Relaxed crystal structures

Hg2SnSiP4 (I-4), relaxed in r2SCANh:
{"group": "I-4", "cell": {"a": 5.767, "c": 11.091}, "sites": [["Hg", "2a", 0, 0, 0], ["Hg", "2c", 0, 0.5, 0.25], ["Sn", "2b", 0, 0, 0.5], ["Si", "2d", 0, 0.5, 0.75], ["P", "8g", 0.2248, 0.2707, 0.6336]]}
